Relaxed crystal structures

Li2YPd2 (P4/mmm), relaxed in r2SCAN:
{"group": "P4/mmm", "cell": {"a": 3.852, "c": 5.965}, "sites": [["Li", "2e", 0, 0.5, 0.5], ["Y", "1a", 0, 0, 0], ["Pd", "2h", 0.5, 0.5, 0.225]]}

LiY3Pd2 (Fd-3m), relaxed in r2SCAN:
{"group": "Fd-3m", "origin": 2, "cell": {"a": 12.838}, "sites": [["Li", "16d", 0.5, 0.5, 0.5], ["Y", "48f", 0.3201, 0.125, 0.125], ["Pd", "32e", 0.2897, 0.2897, 0.2897]]}

LiSc3Pd2 (Fd-3m), relaxed in r2SCAN:
{"group": "Fd-3m", "origin": 2, "cell": {"a": 12.063}, "sites": [["Li", "16d", 0.5, 0.5, 0.5], ["Sc", "48f", 0.3158, 0.125, 0.125], ["Pd", "32e", 0.2878, 0.2878, 0.2878]]}

LiCaPd (P4/nmm), relaxed in r2SCAN:
{"group": "P4/nmm", "origin": 2, "cell": {"a": 4.07, "c": 7.571}, "sites": [["Li", "2a", 0.75, 0.25, 0], ["Ca", "2c", 0.25, 0.25, 0.6566], ["Pd", "2c", 0.25, 0.25, 0.2402]]}

Li2Ca2Pd2H (P-4m2), relaxed in r2SCAN:
{"group": "P-4m2", "cell": {"a": 4.071, "c": 7.567}, "sites": [["Li", "1a", 0, 0, 0], ["Li", "1b", 0.5, 0.5, 0], ["Ca", "2g", 0, 0.5, 0.6536], ["Pd", "2g", 0, 0.5, 0.2316], ["H", "1d", 0, 0, 0.5]]}

Li16Ca6Pd7 (Fm-3m), relaxed in r2SCAN:
{"group": "Fm-3m", "cell": {"a": 12.983}, "sites": [["Ca", "24e", 0.2156, 0, 0], ["Li", "32f", 0.1728, 0.1728, 0.1728], ["Li", "32f", 0.3794, 0.3794, 0.3794], ["Pd", "4b", 0.5, 0.5, 0.5], ["Pd", "24d", 0, 0.25, 0.25]]}

Li16Ba6Pd7 (Fm-3m), relaxed in r2SCAN:
{"group": "Fm-3m", "cell": {"a": 13.712}, "sites": [["Ba", "24e", 0.2237, 0, 0], ["Li", "32f", 0.1779, 0.1779, 0.1779], ["Li", "32f", 0.3733, 0.3733, 0.3733], ["Pd", "4b", 0.5, 0.5, 0.5], ["Pd", "24d", 0, 0.25, 0.25]]}

LiZrPd (P4/nmm), relaxed in r2SCAN:
{"group": "P4/nmm", "origin": 2, "cell": {"a": 3.324, "c": 9.524}, "sites": [["Li", "2c", 0.25, 0.25, 0.0728], ["Pd", "2c", 0.25, 0.25, 0.7688], ["Zr", "2c", 0.25, 0.25, 0.3897]]}

Zr4H (P3m1), relaxed in r2SCAN:
{"group": "P3m1", "cell": {"a": 3.256, "c": 10.597}, "sites": [["Zr", "1b", "1/3", "2/3", 0], ["Zr", "1c", "2/3", "1/3", 0.2681], ["Zr", "1b", "1/3", "2/3", 0.5139], ["Zr", "1c", "2/3", "1/3", 0.7581], ["H", "1b", "1/3", "2/3", 0.1933]]}

LiZrPd (P4/nmm), relaxed in BEEF-vdW:
{"group": "P4/nmm", "origin": 2, "cell": {"a": 3.335, "c": 9.64}, "sites": [["Li", "2c", 0.25, 0.25, 0.0746], ["Pd", "2c", 0.25, 0.25, 0.773], ["Zr", "2c", 0.25, 0.25, 0.3925]]}

Li2ScZrPd2 (P4mm), relaxed in r2SCAN:
{"group": "P4mm", "cell": {"a": 3.332, "c": 9.562}, "sites": [["Li", "1a", 0, 0, 0.072], ["Pd", "1b", 0.5, 0.5, 0.2352], ["Zr", "1a", 0, 0, 0.3847], ["Sc", "1b", 0.5, 0.5, 0.6209], ["Pd", "1a", 0, 0, 0.7677], ["Li", "1b", 0.5, 0.5, 0.928]]}

LiZr2Pd2 (I4/mmm), relaxed in r2SCAN:
{"group": "I4/mmm", "cell": {"a": 3.328, "c": 15.83}, "sites": [["Li", "2a", 0, 0, 0], ["Pd", "4e", 0, 0, 0.4117], ["Zr", "4e", 0, 0, 0.1859]]}

LiMgZr2Pd2 (P4mm), relaxed in r2SCAN:
{"group": "P4mm", "cell": {"a": 3.337, "c": 9.644}, "sites": [["Li", "1a", 0, 0, 0.088], ["Pd", "1b", 0.5, 0.5, 0.2314], ["Zr", "1a", 0, 0, 0.3915], ["Zr", "1b", 0.5, 0.5, 0.6036], ["Pd", "1a", 0, 0, 0.7698], ["Mg", "1b", 0.5, 0.5, 0.9288]]}

LiTiPd (P4/nmm), relaxed in BEEF-vdW:
{"group": "P4/nmm", "origin": 2, "cell": {"a": 3.11, "c": 9.636}, "sites": [["Li", "2c", 0.25, 0.25, 0.0842], ["Pd", "2c", 0.25, 0.25, 0.7561], ["Ti", "2c", 0.25, 0.25, 0.4074]]}

Hf4H (P3m1), relaxed in r2SCAN:
{"group": "P3m1", "cell": {"a": 3.205, "c": 10.374}, "sites": [["Hf", "1b", "1/3", "2/3", 0], ["Hf", "1c", "2/3", "1/3", 0.2711], ["Hf", "1b", "1/3", "2/3", 0.5135], ["Hf", "1c", "2/3", "1/3", 0.7601], ["H", "1b", "1/3", "2/3", 0.1934]]}

LiHfPd (P4/nmm), relaxed in r2SCAN:
{"group": "P4/nmm", "origin": 2, "cell": {"a": 3.448, "c": 8.611}, "sites": [["Li", "2a", 0.75, 0.25, 0], ["Hf", "2c", 0.25, 0.25, 0.6172], ["Pd", "2c", 0.25, 0.25, 0.2398]]}

LiHfPd (I4mm), relaxed in r2SCAN:
{"group": "I4mm", "cell": {"a": 3.262, "c": 30.043}, "sites": [["Li", "2a", 0, 0, 0], ["Li", "2a", 0, 0, 0.5571], ["Pd", "2a", 0, 0, 0.1055], ["Hf", "2a", 0, 0, 0.657], ["Hf", "2a", 0, 0, 0.2246], ["Pd", "2a", 0, 0, 0.7843], ["Hf", "2a", 0, 0, 0.3395], ["Pd", "2a", 0, 0, 0.8896], ["Li", "2a", 0, 0, 0.4403]]}
